Relaxed point defects in GaAs2In (R3m)

Each is one defect in a periodic cell, named by the atoms that it adds and removes. Nearby atoms may have rearranged, and its site needn't be the most stable one. Unless it was free, the lattice is the bulk crystal's, which may come from another functional.

One As vacancy (As23Ga12In12, charge -3), loosely relaxed in r2SCAN:
47
Lattice="-8.3287 2.4043 -6.8208 -2.0822 -8.415 -6.8208 -10.4109 1.2021 6.8208" pbc="T T T"
As -10.39 -5.996 -11.355
In -10.375 -3.628 -10.252
As -4.278 -7.222 -7.645
As -10.392 -3.68 -7.563
As -14.44 -3.63 -7.551
As -6.256 -3.612 -7.575
As -8.396 -0.091 -7.646
Ga -16.641 -4.766 -7.052
Ga -10.419 -1.268 -6.818
Ga -12.416 -4.864 -6.646
Ga -8.307 -4.793 -6.633
As -16.663 -4.801 -4.51
As -18.737 -1.21 -4.509
As -4.165 -4.83 -4.378
As -14.568 -1.196 -4.364
As -10.419 -1.238 -4.354
As -6.269 -1.192 -4.38
As -12.529 2.418 -4.353
As -12.132 -5.067 -4.153
As -8.608 -4.974 -4.15
In -14.508 -5.927 -3.507
In -12.52 -2.565 -3.465
In -10.385 1.219 -3.466
In -14.731 1.262 -3.469
In -6.317 -5.949 -3.4
In -8.313 -2.5 -3.404
In -16.689 -2.422 -3.444
In -4.16 -2.399 -3.426
In -6.248 1.245 -3.433
In -10.416 -6.007 -1.427
As -12.504 -2.379 -0.801
As -4.164 -2.4 -0.759
As -14.563 1.184 -0.805
As -10.411 1.203 -0.769
As -8.282 -2.275 -0.734
As -6.303 1.261 -0.744
Ga -10.368 -3.609 -0.231
Ga -14.555 -3.616 -0.026
Ga -6.256 -3.609 0.002
Ga -16.657 0.022 -0.029
Ga -12.529 -0.017 -0.036
Ga -4.227 0.032 0.005
Ga -8.336 0.091 0.167
As -12.481 0.01 2.431
As -8.375 0.443 2.658
In -10.308 -1.184 3.311
Ga -10.433 1.191 6.531

One As vacancy (As23Ga12In12, charge +1), relaxed in r2SCAN:
47
Lattice="-8.3287 2.4043 -6.8208 -2.0822 -8.415 -6.8208 -10.4109 1.2021 6.8208" pbc="T T T"
In -10.44 -4.033 -10.208
As -4.199 -7.18 -7.553
As -14.595 -3.614 -7.56
As -8.315 -0.047 -7.553
As -10.427 -3.649 -7.54
As -6.246 -3.612 -7.491
Ga -16.658 -4.812 -6.783
Ga -12.51 -4.808 -6.759
Ga -8.349 -4.822 -6.761
Ga -14.589 -1.212 -6.81
Ga -10.426 -1.198 -6.808
Ga -4.137 -4.781 -6.74
Ga -6.207 -1.201 -6.743
As -14.544 -1.189 -4.353
As -8.395 -4.853 -4.319
As -4.088 -4.871 -4.302
As -16.844 -4.773 -4.317
As -12.564 -4.722 -4.31
As -18.804 -1.395 -4.319
As -6.264 -1.122 -4.304
As -10.326 -1.028 -4.349
As -12.299 2.388 -4.349
In -10.53 -6.088 -3.441
In -14.689 -5.977 -3.409
In -6.262 -6.004 -3.405
In -8.336 -2.431 -3.405
In -4.133 -2.391 -3.395
In -6.607 1.369 -3.377
In -9.969 1.456 -3.404
In -16.61 -2.379 -3.322
In -12.414 -2.291 -3.346
In -14.433 1.207 -3.346
As -10.412 -6.015 -0.757
As -4.177 -2.416 -0.754
As -12.479 -2.384 -0.712
As -8.345 -2.424 -0.74
As -14.549 1.2 -0.712
As -10.37 1.223 -0.736
As -6.291 1.202 -0.71
Ga -10.411 -3.61 0.039
Ga -12.454 0.02 0.013
Ga -4.165 -0.023 0.012
Ga -8.339 -0.024 0.063
As -8.288 -0.118 2.511
As -12.439 0.025 2.47
In -10.437 -1.331 3.414
Ga -10.424 1.194 6.43

One As vacancy (As23Ga12In12, charge -1), loosely relaxed in r2SCAN:
47
Lattice="-8.3287 2.4043 -6.8208 -2.0822 -8.415 -6.8208 -10.4109 1.2021 6.8208" pbc="T T T"
In -10.705 -4.016 -10.161
As -6.245 -3.687 -7.564
As -14.538 -3.612 -7.568
As -8.277 -0.099 -7.59
As -10.431 -3.556 -7.5
As -4.022 -7.293 -7.396
Ga -8.381 -4.866 -6.839
Ga -16.575 -4.818 -6.758
Ga -4.144 -4.839 -6.761
Ga -6.214 -1.309 -6.767
Ga -14.563 -1.197 -6.815
Ga -12.457 -4.789 -6.712
Ga -10.382 -1.152 -6.711
Ga -8.088 2.205 -6.6
As -8.433 -4.846 -4.365
As -12.439 2.433 -4.385
As -16.737 -4.911 -4.3
As -4.171 -4.751 -4.317
As -12.512 -4.677 -4.253
As -18.913 -1.479 -4.304
As -14.575 -1.222 -4.348
As -6.25 -1.193 -4.33
As -10.313 -0.83 -4.26
In -6.781 1.389 -3.951
In -10.513 -6.116 -3.397
In -6.301 -5.962 -3.418
In -16.675 -2.48 -3.396
In -8.379 -2.408 -3.436
In -4.13 -2.34 -3.372
In -14.5 1.191 -3.36
In -10.019 1.79 -3.382
In -14.561 -5.991 -3.262
In -12.377 -2.218 -3.339
As -6.335 1.224 -0.994
As -10.356 -6.062 -0.73
As -12.469 -2.39 -0.699
As -8.348 -2.441 -0.749
As -4.151 -2.383 -0.731
As -14.557 1.176 -0.717
As -10.374 1.249 -0.725
Ga -12.454 0.026 0.032
Ga -8.302 -0.005 -0.019
Ga -4.194 0.056 -0.046
Ga -10.408 -3.661 0.061
As -8.313 -0.121 2.457
As -12.411 0.042 2.498
In -10.433 -1.402 3.388

One As vacancy (As23Ga12In12, charge -2, atomic moments summing to 0.6 μB), relaxed in r2SCAN:
47
Lattice="-8.3287 2.4043 -6.8208 -2.0822 -8.415 -6.8208 -10.4109 1.2021 6.8208" pbc="T T T"
Ga -10.212 -6.093 -13.251
In -10.702 -4.051 -10.294
As -6.258 -3.664 -7.59
As -14.548 -3.61 -7.57
As -10.427 -3.567 -7.57
As -8.294 -0.024 -7.564
As -4.064 -7.259 -7.453
Ga -8.38 -4.862 -6.846
Ga -16.616 -4.799 -6.781
Ga -4.173 -4.826 -6.781
Ga -6.246 -1.283 -6.796
Ga -14.557 -1.193 -6.818
Ga -12.452 -4.779 -6.737
Ga -10.367 -1.176 -6.738
As -8.42 -4.852 -4.377
As -6.231 -1.215 -4.352
As -16.83 -4.913 -4.326
As -12.541 -4.693 -4.279
As -4.183 -4.742 -4.333
As -18.917 -1.431 -4.332
As -14.587 -1.223 -4.35
As -10.325 -0.89 -4.275
As -12.325 2.381 -4.322
In -6.856 1.309 -3.816
In -10.516 -6.1 -3.41
In -6.289 -5.991 -3.427
In -16.706 -2.48 -3.419
In -8.36 -2.418 -3.443
In -4.128 -2.347 -3.364
In -12.393 -2.247 -3.352
In -14.457 1.195 -3.362
In -9.857 1.694 -3.35
In -14.641 -5.964 -3.296
As -6.274 1.192 -0.908
As -10.375 -6.042 -0.758
As -8.333 -2.42 -0.755
As -12.474 -2.389 -0.707
As -4.143 -2.378 -0.722
As -14.555 1.179 -0.719
As -10.361 1.24 -0.703
Ga -10.389 -3.653 0.033
Ga -12.454 0.022 0.044
Ga -8.278 0.005 0.017
Ga -4.165 0.064 0.025
As -8.291 -0.123 2.483
As -12.413 0.042 2.506
In -10.425 -1.384 3.429

One Ga vacancy (As24Ga11In12, charge -3), loosely relaxed in r2SCAN:
47
Lattice="-8.3287 2.4043 -6.8208 -2.0822 -8.415 -6.8208 -10.4109 1.2021 6.8208" pbc="T T T"
As -10.412 -6.012 -11.515
In -10.39 -3.766 -10.227
As -14.536 -3.604 -7.553
As -10.408 -3.617 -7.557
As -6.233 -3.601 -7.55
As -4.05 -7.324 -7.467
As -8.366 0.157 -7.469
Ga -4.186 -4.912 -6.828
Ga -12.467 -4.819 -6.763
Ga -8.314 -4.799 -6.801
Ga -16.679 -4.725 -6.823
Ga -14.549 -1.186 -6.804
Ga -10.335 -1.19 -6.83
Ga -6.35 -1.172 -6.829
As -6.233 -1.163 -4.352
As -16.656 -4.826 -4.348
As -12.494 -4.842 -4.31
As -8.32 -4.805 -4.339
As -4.122 -4.819 -4.35
As -18.752 -1.194 -4.346
As -14.57 -1.201 -4.341
As -10.421 -1.18 -4.345
As -12.478 2.384 -4.346
In -6.216 -6.014 -3.391
In -16.676 -2.417 -3.381
In -12.481 -2.418 -3.362
In -8.316 -2.378 -3.391
In -4.165 -2.405 -3.39
In -14.58 1.217 -3.365
In -10.278 1.279 -3.408
In -6.374 1.297 -3.408
In -14.616 -6.011 -3.26
In -10.382 -5.995 -3.254
As -12.487 -2.435 -0.717
As -8.309 -2.371 -0.732
As -4.151 -2.396 -0.734
As -14.603 1.223 -0.72
As -10.424 1.196 -0.74
As -6.257 1.212 -0.737
As -10.484 -6.056 -0.643
Ga -10.349 -3.67 0.001
Ga -12.525 -0.015 0.023
Ga -4.12 0.061 -0.009
Ga -8.328 0.028 0.057
As -12.474 0.011 2.478
As -8.356 0.015 2.51
In -10.43 -1.236 3.559

One In vacancy (As24Ga12In11, charge -3), relaxed in r2SCAN:
47
Lattice="-8.3287 2.4043 -6.8208 -2.0822 -8.415 -6.8208 -10.4109 1.2021 6.8208" pbc="T T T"
As -10.411 -6.01 -11.138
In -10.403 -3.589 -10.17
As -4.133 -7.231 -7.573
As -14.591 -3.619 -7.554
As -8.331 0.039 -7.573
As -10.413 -3.626 -7.532
As -6.239 -3.6 -7.549
Ga -20.704 -4.738 -6.788
Ga -16.756 -4.731 -6.787
Ga -14.606 -1.218 -6.771
Ga -10.388 -1.207 -6.792
Ga -12.517 -4.822 -6.664
Ga -8.299 -4.791 -6.655
As -12.106 -5.078 -4.257
As -16.604 -4.832 -4.323
As -4.185 -4.836 -4.347
As -14.544 -1.183 -4.314
As -10.411 -1.23 -4.335
As -6.28 -1.204 -4.347
As -18.734 -1.144 -4.321
As -12.517 2.418 -4.333
As -8.644 -4.99 -4.25
In -12.491 -2.605 -3.466
In -14.749 1.305 -3.465
In -14.413 -5.963 -3.446
In -6.38 -5.938 -3.417
In -8.331 -2.556 -3.418
In -16.657 -2.404 -3.39
In -4.179 -2.412 -3.386
In -10.438 1.186 -3.375
In -6.227 1.203 -3.349
As -10.41 -6.01 -0.963
As -12.462 -2.438 -0.769
As -14.589 1.245 -0.77
As -8.349 -2.408 -0.733
As -4.172 -2.407 -0.724
As -10.43 1.193 -0.738
As -6.264 1.211 -0.712
Ga -10.391 -3.731 0.035
Ga -14.544 -3.612 0.008
Ga -16.648 0.033 0.006
Ga -12.523 -0.016 -0.006
Ga -4.157 0.023 0.031
Ga -8.353 -0.011 0.156
As -12.506 -0.007 2.461
As -8.368 0.47 2.562
In -10.289 -1.084 3.375

One interstitial As atom (As25Ga12In12, charge +1), loosely relaxed in r2SCAN:
49
Lattice="-8.3287 2.4043 -6.8208 -2.0822 -8.415 -6.8208 -10.4109 1.2021 6.8208" pbc="T T T"
As -10.385 -6.019 -11.179
In -10.41 -3.65 -10.163
As -10.805 -3.663 -7.556
As -4.149 -7.202 -7.512
As -14.688 -3.519 -7.549
As -8.243 -0.031 -7.522
Ga -9.019 -5.26 -7.025
Ga -12.778 -4.844 -6.759
Ga -8.324 2.379 -6.809
Ga -16.694 -4.698 -6.748
Ga -10.313 -1.276 -6.738
Ga -14.462 -1.161 -6.738
As -7.729 -3.402 -6.463
As -8.219 -4.757 -4.379
As -16.654 -4.792 -4.292
As -12.547 -4.769 -4.33
As -4.096 -4.771 -4.288
As -14.501 -1.179 -4.303
As -10.343 -1.227 -4.297
As -6.188 -1.232 -4.314
As -12.447 2.406 -4.308
As -18.704 -1.239 -4.231
In -10.449 -5.984 -3.45
In -6.163 -6.017 -3.367
In -10.368 1.188 -3.356
In -6.244 1.171 -3.399
In -14.578 -6.013 -3.324
In -16.576 -2.399 -3.33
In -12.438 -2.387 -3.315
In -4.093 -2.367 -3.317
In -14.529 1.221 -3.332
In -8.288 -2.387 -3.236
As -10.436 -6.006 -0.764
As -16.019 -2.126 -0.753
As -6.315 0.921 -0.764
As -12.31 -2.4 -0.676
As -4.064 -2.408 -0.683
As -10.402 1.18 -0.708
As -14.411 1.372 -0.703
As -8.288 -2.484 -0.621
Ga -10.329 -3.673 0.13
Ga -14.286 -3.645 0.129
Ga -8.4 -0.122 0.087
Ga -12.43 0.003 0.07
Ga -4.098 -0.008 0.089
Ga -16.416 0.233 0.07
As -12.432 0.011 2.51
As -8.288 -0.004 2.514
In -10.372 -1.209 3.488

One interstitial As atom (As25Ga12In12, charge +3), loosely relaxed in r2SCAN:
49
Lattice="-8.3287 2.4043 -6.8208 -2.0822 -8.415 -6.8208 -10.4109 1.2021 6.8208" pbc="T T T"
As -10.333 -5.97 -11.172
In -10.415 -3.585 -10.108
As -6.262 -3.618 -7.665
As -4.138 -7.205 -7.527
As -14.584 -3.68 -7.548
As -10.402 -3.598 -7.499
As -8.307 0.018 -7.528
Ga -8.276 -4.779 -6.857
Ga -4.221 -4.783 -6.859
Ga -6.253 -1.268 -6.858
Ga -10.401 -1.17 -6.882
Ga -16.668 -4.873 -6.795
Ga -20.794 -4.793 -6.795
Ga -12.471 -4.815 -6.779
As -14.701 -1.28 -4.452
As -10.67 -1.041 -4.452
As -12.484 2.09 -4.454
As -16.634 -4.932 -4.359
As -8.238 -4.756 -4.358
As -4.268 -4.774 -4.356
As -6.253 -1.322 -4.356
As -18.828 -1.13 -4.357
As -12.392 -4.751 -4.342
In -16.796 -2.492 -3.495
In -6.306 -6.483 -3.35
In -12.635 -2.38 -3.365
In -3.778 -2.194 -3.421
In -14.625 1.058 -3.364
In -10.39 -5.998 -3.266
In -14.472 -5.917 -3.33
In -8.755 -2.218 -3.348
In -6.228 1.177 -3.292
In -10.287 1.274 -3.332
As -6.26 -3.623 -3.223
As -4.164 -2.406 -0.822
As -10.387 -5.996 -0.668
As -12.536 -2.39 -0.74
As -8.396 -2.368 -0.724
As -14.587 1.158 -0.738
As -10.383 1.22 -0.74
As -6.234 1.206 -0.682
Ga -6.282 -3.624 -0.09
Ga -12.468 0.015 -0.062
Ga -4.133 -0.009 -0.063
Ga -10.47 -3.579 0.027
Ga -8.323 0.029 0.043
As -12.218 0.151 2.368
As -8.224 0.058 2.48
In -10.268 -1.169 3.49

One interstitial As atom (As25Ga12In12, charge -1), loosely relaxed in r2SCAN:
49
Lattice="-8.3287 2.4043 -6.8208 -2.0822 -8.415 -6.8208 -10.4109 1.2021 6.8208" pbc="T T T"
As -10.354 -5.966 -11.156
In -10.408 -3.558 -10.161
As -12.867 -1.302 -7.835
As -4.016 -7.058 -7.562
As -14.694 -3.727 -7.452
As -6.225 -3.609 -7.515
As -10.341 -3.518 -7.511
As -8.066 0.037 -7.531
Ga -8.301 -4.781 -6.77
Ga -20.734 -4.746 -6.787
Ga -12.464 -4.706 -6.778
Ga -10.179 -1.076 -6.757
Ga -16.711 -4.908 -6.746
Ga -14.902 -1.272 -6.69
As -4.126 -4.821 -4.451
As -16.639 -4.814 -4.299
As -12.474 -4.808 -4.337
As -8.282 -4.789 -4.313
As -18.739 -1.165 -4.329
As -14.64 -1.167 -4.283
As -10.405 -1.152 -4.344
As -6.24 -1.177 -4.319
As -12.481 2.499 -4.251
In -14.554 -6.069 -3.372
In -4.21 -2.456 -3.398
In -12.509 -2.383 -3.446
In -8.336 -2.383 -3.359
In -14.573 1.248 -3.354
In -10.37 1.258 -3.401
In -10.372 -5.964 -3.344
In -6.186 -5.91 -3.252
In -16.695 -2.403 -3.317
In -6.222 1.214 -3.317
As -3.128 -1.648 -0.987
As -12.451 -2.301 -0.799
As -10.29 1.307 -0.761
As -10.365 -5.962 -0.707
As -8.452 -2.347 -0.717
As -14.476 1.163 -0.719
As -6.195 1.216 -0.682
Ga -10.474 -3.557 0.044
Ga -14.466 -3.507 -0.043
Ga -16.503 -0.015 0.046
Ga -12.315 0.089 -0.009
Ga -8.279 0.053 0.051
Ga -4.036 0.254 0.16
As -12.479 -0.029 2.407
As -8.32 0.047 2.493
In -10.397 -1.163 3.48

One interstitial As atom (As25Ga12In12, charge -3), relaxed in r2SCAN:
49
Lattice="-8.3287 2.4043 -6.8208 -2.0822 -8.415 -6.8208 -10.4109 1.2021 6.8208" pbc="T T T"
As -10.408 -6.012 -11.134
In -10.392 -3.605 -10.156
As -4.241 -7.239 -7.491
As -10.518 -3.561 -7.497
As -14.631 -3.467 -7.475
As -8.181 -0.047 -7.533
As -6.899 -3.833 -7.274
Ga -10.296 -1.111 -6.867
Ga -8.377 2.346 -6.762
Ga -8.74 -5.128 -6.668
Ga -16.643 -4.651 -6.69
Ga -12.57 -4.651 -6.732
Ga -4.773 -4.973 -6.637
As -6.22 -1.22 -4.462
As -14.602 -1.137 -4.398
As -10.36 -1.135 -4.432
As -12.552 -4.751 -4.263
As -4.214 -4.848 -4.263
As -12.503 2.405 -4.321
As -8.455 -4.899 -4.236
As -16.698 -4.677 -4.23
As -18.625 -1.265 -4.214
In -8.322 -2.412 -3.465
In -4.163 -2.379 -3.44
In -12.462 -2.28 -3.432
In -6.238 1.145 -3.379
In -10.532 -6.055 -3.253
In -14.655 -5.981 -3.316
In -6.304 -6.025 -3.278
In -14.556 1.208 -3.258
In -10.405 1.226 -3.333
In -16.496 -2.364 -2.955
As -14.329 -1.91 -0.973
As -11.875 -1.965 -0.859
As -8.372 -2.465 -0.785
As -4.099 -2.421 -0.791
As -6.303 1.015 -0.719
As -10.202 1.41 -0.708
As -10.5 -6.003 -0.625
As -14.368 1.445 -0.628
Ga -16.305 -0.204 -0.168
Ga -6.209 -3.438 -0.012
Ga -8.343 -0.12 0.039
Ga -4.158 -0.084 0.035
Ga -12.244 0.337 0.058
Ga -10.351 -3.631 0.164
As -12.455 0.036 2.488
As -8.326 -0.029 2.51
In -10.418 -1.224 3.492

One interstitial As atom (As25Ga12In12, charge +2, atomic moments summing to 0.6 μB), loosely relaxed in r2SCAN:
49
Lattice="-8.3287 2.4043 -6.8208 -2.0822 -8.415 -6.8208 -10.4109 1.2021 6.8208" pbc="T T T"
Ga -10.392 -6.003 -13.603
As -10.371 -5.993 -11.163
In -10.399 -3.607 -10.119
As -6.258 -3.616 -7.618
As -4.14 -7.206 -7.532
As -14.585 -3.689 -7.533
As -10.413 -3.603 -7.51
As -8.309 0.014 -7.534
Ga -10.401 -1.175 -6.864
Ga -16.664 -4.866 -6.776
Ga -12.479 -4.814 -6.765
Ga -8.304 -4.794 -6.844
As -14.678 -1.265 -4.489
As -8.317 -4.803 -4.373
As -4.178 -4.794 -4.376
As -6.229 -1.23 -4.378
As -10.619 -1.091 -4.433
As -12.499 2.16 -4.436
As -16.643 -4.897 -4.339
As -12.427 -4.75 -4.33
As -18.801 -1.153 -4.338
As -6.285 -3.625 -3.514
In -16.741 -2.459 -3.453
In -12.627 -2.366 -3.371
In -3.82 -2.218 -3.419
In -14.607 1.062 -3.372
In -6.283 -6.416 -3.325
In -10.438 -6.023 -3.264
In -14.499 -5.924 -3.332
In -8.695 -2.234 -3.314
In -10.33 1.247 -3.34
In -6.238 1.203 -3.297
As -4.14 -2.393 -0.81
As -10.396 -6.002 -0.659
As -12.522 -2.386 -0.742
As -8.402 -2.368 -0.702
As -14.574 1.165 -0.742
As -10.385 1.219 -0.735
As -6.243 1.198 -0.688
Ga -6.266 -3.62 -0.17
Ga -14.601 -3.587 -0.023
Ga -10.461 -3.583 0.047
Ga -16.653 -0.037 -0.025
Ga -12.464 0.015 -0.032
Ga -4.135 -0.009 -0.046
Ga -8.329 0.02 0.059
As -12.242 0.138 2.395
As -8.239 0.033 2.494
In -10.287 -1.186 3.486

One interstitial Ga atom (As24Ga13In12, charge +3), relaxed in r2SCAN:
49
Lattice="-8.3287 2.4043 -6.8208 -2.0822 -8.415 -6.8208 -10.4109 1.2021 6.8208" pbc="T T T"
As -10.408 -6.008 -11.197
In -10.304 -3.646 -10.152
As -4.128 -7.238 -7.578
As -6.234 -3.597 -7.579
As -8.33 0.044 -7.575
As -14.558 -3.598 -7.519
As -10.437 -3.566 -7.549
Ga -8.401 -4.847 -6.883
Ga -20.776 -4.78 -6.817
Ga -16.628 -4.808 -6.804
Ga -12.478 -4.816 -6.804
Ga -14.557 -1.192 -6.813
Ga -10.382 -1.163 -6.817
Ga -6.234 -3.595 -5.049
As -16.603 -4.864 -4.353
As -12.427 -4.767 -4.366
As -8.3 -4.788 -4.376
As -4.149 -4.808 -4.373
As -14.557 -1.195 -4.366
As -6.233 -1.187 -4.369
As -18.755 -1.131 -4.356
As -10.447 -1.147 -4.385
As -12.466 2.345 -4.386
In -16.669 -2.414 -3.568
In -14.484 -5.996 -3.381
In -12.49 -2.386 -3.38
In -14.553 1.19 -3.379
In -6.233 -6.162 -3.304
In -10.473 -6.049 -3.293
In -8.452 -2.312 -3.301
In -4.015 -2.322 -3.314
In -10.388 1.217 -3.346
In -6.231 1.319 -3.327
As -12.451 -2.372 -0.757
As -14.525 1.221 -0.756
As -10.37 -5.987 -0.692
As -8.311 -2.391 -0.695
As -4.155 -2.399 -0.717
As -10.393 1.213 -0.731
As -6.226 1.163 -0.726
Ga -14.462 -3.65 -0.07
Ga -16.636 0.121 -0.063
Ga -10.394 -3.579 0.014
Ga -12.464 0.016 0.002
Ga -8.327 0.019 0.021
Ga -4.117 0.005 0.003
As -12.413 0.038 2.432
As -8.254 0.033 2.458
In -10.344 -1.137 3.444

One interstitial Ga atom (As24Ga13In12, charge +1), relaxed in r2SCAN:
49
Lattice="-8.3287 2.4043 -6.8208 -2.0822 -8.415 -6.8208 -10.4109 1.2021 6.8208" pbc="T T T"
As -10.396 -6 -11.196
In -10.41 -3.603 -10.2
As -4.186 -7.304 -7.596
As -10.421 -3.587 -7.557
As -6.293 -3.632 -7.554
As -8.414 0.029 -7.593
As -14.574 -3.598 -7.544
Ga -4.161 -4.951 -6.855
Ga -6.363 -1.129 -6.852
Ga -20.802 -4.796 -6.806
Ga -16.656 -4.784 -6.802
Ga -12.478 -4.762 -6.791
Ga -8.364 -4.826 -6.797
Ga -14.622 -1.231 -6.726
Ga -10.397 -1.226 -6.74
As -16.67 -4.803 -4.358
As -12.498 -4.823 -4.356
As -8.344 -4.817 -4.354
As -18.742 -1.213 -4.357
As -4.171 -4.79 -4.334
As -14.599 -1.22 -4.299
As -10.377 -1.21 -4.311
As -6.236 -1.218 -4.332
As -12.483 2.436 -4.311
In -14.596 -6.016 -3.422
In -10.417 -6.018 -3.383
In -6.267 -5.986 -3.355
In -16.688 -2.421 -3.359
In -12.488 -2.417 -3.41
In -14.581 1.205 -3.407
In -10.387 1.214 -3.414
In -6.246 1.201 -3.379
In -8.318 -2.436 -3.349
In -4.181 -2.412 -3.089
As -10.421 -6.016 -0.75
As -12.454 -2.42 -0.768
As -14.568 1.243 -0.766
As -10.282 1.274 -0.78
As -8.319 -2.409 -0.718
As -6.235 1.188 -0.735
As -4.19 -2.421 -0.522
Ga -12.326 0.097 -0.084
Ga -10.388 -3.616 0.021
Ga -8.278 -0.011 0.032
Ga -4.181 0.021 0.08
Ga -14.537 -1.187 0.89
As -12.528 -0.022 2.443
As -8.339 -0.002 2.467
In -10.425 -1.215 3.402

One interstitial In atom (As24Ga12In13, charge +3), loosely relaxed in r2SCAN:
49
Lattice="-8.3287 2.4043 -6.8208 -2.0822 -8.415 -6.8208 -10.4109 1.2021 6.8208" pbc="T T T"
Ga -10.389 -6 -13.591
As -10.435 -6.027 -11.151
In -10.259 -3.686 -10.084
As -6.267 -3.619 -7.646
As -4.154 -7.272 -7.548
As -14.581 -3.617 -7.481
As -10.462 -3.583 -7.494
As -8.372 0.035 -7.548
Ga -8.438 -4.867 -6.82
Ga -16.651 -4.828 -6.776
Ga -12.507 -4.835 -6.762
Ga -14.58 -1.206 -6.787
Ga -10.416 -1.174 -6.774
In -6.225 -3.597 -5.024
As -14.549 -1.196 -4.352
As -12.489 2.322 -4.351
As -16.619 -4.867 -4.332
As -4.081 -4.893 -4.313
As -12.465 -4.789 -4.329
As -8.391 -4.842 -4.289
As -10.477 -1.156 -4.348
As -18.763 -1.146 -4.333
As -6.272 -1.091 -4.315
In -16.657 -2.411 -3.6
In -14.52 -6.012 -3.351
In -12.507 -2.409 -3.353
In -14.582 1.177 -3.356
In -6.251 -6.194 -3.262
In -8.486 -2.314 -3.262
In -4.026 -2.329 -3.285
In -10.415 1.202 -3.306
In -6.241 1.369 -3.261
In -10.543 -6.096 -3.245
As -12.473 -2.388 -0.731
As -8.339 -2.405 -0.66
As -4.182 -2.415 -0.691
As -14.548 1.208 -0.734
As -10.415 1.198 -0.696
As -6.253 1.152 -0.672
As -10.4 -6.007 -0.65
Ga -14.466 -3.69 -0.043
Ga -10.421 -3.594 0.045
Ga -12.486 0.003 0.026
Ga -4.145 -0.018 0.042
Ga -16.671 0.134 -0.042
Ga -8.357 -0.002 0.059
As -12.436 0.028 2.453
As -8.293 0.003 2.491
In -10.381 -1.161 3.47

One interstitial In atom (As24Ga12In13, charge +1), relaxed in r2SCAN:
49
Lattice="-8.3287 2.4043 -6.8208 -2.0822 -8.415 -6.8208 -10.4109 1.2021 6.8208" pbc="T T T"
As -10.38 -5.995 -11.213
In -10.402 -3.609 -10.191
As -4.203 -7.361 -7.618
As -10.419 -3.577 -7.552
As -6.311 -3.644 -7.552
As -8.477 0.042 -7.617
As -14.578 -3.596 -7.538
Ga -4.15 -5.041 -6.863
Ga -6.442 -1.075 -6.863
Ga -16.662 -4.775 -6.809
Ga -8.373 -4.831 -6.795
Ga -12.47 -4.735 -6.792
Ga -14.642 -1.245 -6.697
Ga -10.426 -1.226 -6.727
As -16.675 -4.804 -4.365
As -12.495 -4.816 -4.359
As -8.342 -4.817 -4.352
As -18.744 -1.216 -4.363
As -4.165 -4.804 -4.319
As -14.612 -1.228 -4.275
As -10.375 -1.205 -4.3
As -6.243 -1.21 -4.319
As -12.479 2.433 -4.299
In -14.596 -6.009 -3.437
In -10.418 -6.02 -3.391
In -12.487 -2.414 -3.409
In -14.578 1.203 -3.406
In -10.366 1.227 -3.428
In -6.244 1.206 -3.371
In -6.27 -5.987 -3.345
In -16.703 -2.429 -3.347
In -8.32 -2.439 -3.34
In -4.163 -2.405 -3.029
As -10.428 -6.02 -0.763
As -12.443 -2.439 -0.774
As -14.583 1.261 -0.772
As -10.198 1.322 -0.806
As -8.318 -2.415 -0.712
As -6.227 1.184 -0.731
As -4.224 -2.436 -0.466
Ga -12.237 0.151 -0.122
Ga -12.472 -7.199 0.001
Ga -10.384 -3.626 0.015
Ga -8.251 -0.018 0.031
Ga -4.196 0.003 0.093
In -14.539 -1.183 0.846
As -12.509 -0.009 2.44
As -8.332 -0.003 2.463
In -10.42 -1.217 3.386

In in place of one As atom (As23Ga12In13, charge -1, atomic moments summing to 0.6 μB), relaxed in r2SCAN:
48
Lattice="-8.3287 2.4043 -6.8208 -2.0822 -8.415 -6.8208 -10.4109 1.2021 6.8208" pbc="T T T"
As -10.435 -6.025 -11.171
In -10.391 -3.616 -10.221
As -10.394 -3.645 -7.566
As -6.211 -3.586 -7.556
As -4.246 -7.233 -7.509
As -14.501 -3.61 -7.548
As -8.389 -0.059 -7.507
Ga -16.58 -4.801 -6.829
Ga -12.459 -4.826 -6.818
Ga -8.284 -4.781 -6.818
Ga -4.145 -4.814 -6.785
Ga -10.434 -1.261 -6.785
Ga -14.561 -1.193 -6.801
Ga -6.242 -1.182 -6.785
As -12.519 -4.803 -4.363
As -8.307 -4.797 -4.365
As -16.624 -4.818 -4.345
As -4.159 -4.806 -4.335
As -18.731 -1.169 -4.343
As -14.571 -1.201 -4.345
As -10.425 -1.217 -4.332
As -6.24 -1.199 -4.334
As -12.512 2.398 -4.335
In -10.419 -6.019 -3.489
In -6.243 -6.015 -3.364
In -16.667 -2.41 -3.386
In -8.328 -2.4 -3.363
In -4.154 -2.4 -3.363
In -10.422 1.195 -3.365
In -6.244 1.225 -3.401
In -14.581 -6.018 -3.323
In -12.506 -2.415 -3.338
In -14.589 1.194 -3.34
In -10.429 -6.02 -0.681
As -12.485 -2.391 -0.702
As -4.16 -2.401 -0.718
As -8.294 -2.337 -0.727
As -14.56 1.203 -0.704
As -10.438 1.187 -0.72
As -6.271 1.239 -0.746
Ga -10.366 -3.544 -0.007
Ga -12.532 -0.022 0.025
Ga -8.326 0.039 0.002
Ga -4.225 0.012 0.032
Ga -0.087 -0.049 -0.019
As -12.483 0.005 2.488
As -8.336 -0.028 2.456
In -10.418 -1.204 3.5
